Relaxed crystal structures

PtGe2O6 (P42/mnm), no spin, relaxed in r2SCAN:
{"group": "P4_2/mnm", "cell": {"a": 4.458, "c": 8.918}, "sites": [["Pt", "2a", 0, 0, 0], ["Ge", "4e", 0, 0, 0.3337], ["O", "4f", 0.3153, 0.3153, 0], ["O", "8j", 0.3033, 0.3033, 0.325]]}

IrOsO4 (I41md), relaxed in r2SCAN:
{"group": "I4_1md", "cell": {"a": 6.338, "c": 6.348}, "sites": [["Ir", "4a", 0, 0, 0], ["Os", "4a", 0, 0, 0.5011], ["O", "8b", 0, 0.3105, -0.0022], ["O", "8b", 0, 0.3064, 0.503]]}

Ru2IrO6 (P42/mnm), relaxed in r2SCAN:
{"group": "P4_2/mnm", "cell": {"a": 4.485, "c": 9.401}, "sites": [["Ir", "2a", 0, 0, 0], ["Ru", "4e", 0, 0, 0.3336], ["O", "4f", 0.3066, 0.3066, 0], ["O", "8j", 0.3065, 0.3065, 0.3327]]}

Ir2ReO6 (P42/mnm), relaxed in PBEsol:
{"group": "P4_2/mnm", "cell": {"a": 4.499, "c": 9.465}, "sites": [["Re", "2a", 0, 0, 0], ["Ir", "4e", 0, 0, 0.3326], ["O", "4f", 0.3042, 0.3042, 0], ["O", "8j", 0.311, 0.311, 0.3375]]}

Ir2OsO6 (P42/mnm), relaxed in r2SCAN:
{"group": "P4_2/mnm", "cell": {"a": 4.484, "c": 9.51}, "sites": [["Os", "2a", 0, 0, 0], ["Ir", "4e", 0, 0, 0.333], ["O", "4f", 0.3034, 0.3034, 0], ["O", "8j", 0.3113, 0.3113, 0.3353]]}

Ir2OsO6 (P42/mnm), relaxed in PBEsol:
{"group": "P4_2/mnm", "cell": {"a": 4.469, "c": 9.486}, "sites": [["Os", "2a", 0, 0, 0], ["Ir", "4e", 0, 0, 0.333], ["O", "4f", 0.3045, 0.3045, 0], ["O", "8j", 0.3112, 0.3112, 0.3351]]}

Ir2OsO6 (Pnnm), relaxed in r2SCAN:
{"group": "Pnnm", "cell": {"a": 13.453, "b": 4.483, "c": 3.17}, "sites": [["Os", "2a", 0, 0, 0], ["Ir", "4g", 0.3337, -0.0018, 0], ["O", "4g", 0.1009, 0.3036, 0], ["O", "4g", 0.4374, 0.3098, 0], ["O", "4g", 0.2305, 0.688, 0]]}

Ir2OsO6 (Pbcn), relaxed in r2SCAN:
{"group": "Pbcn", "cell": {"a": 12.908, "b": 5.627, "c": 5.239}, "sites": [["Os", "4c", 0, 0.1448, 0.25], ["Ir", "8d", 0.1678, 0.3569, 0.7458], ["O", "8d", 0.0877, 0.3823, 0.4121], ["O", "8d", 0.0765, 0.1151, 0.9232], ["O", "8d", 0.2522, 0.1089, 0.5741]]}
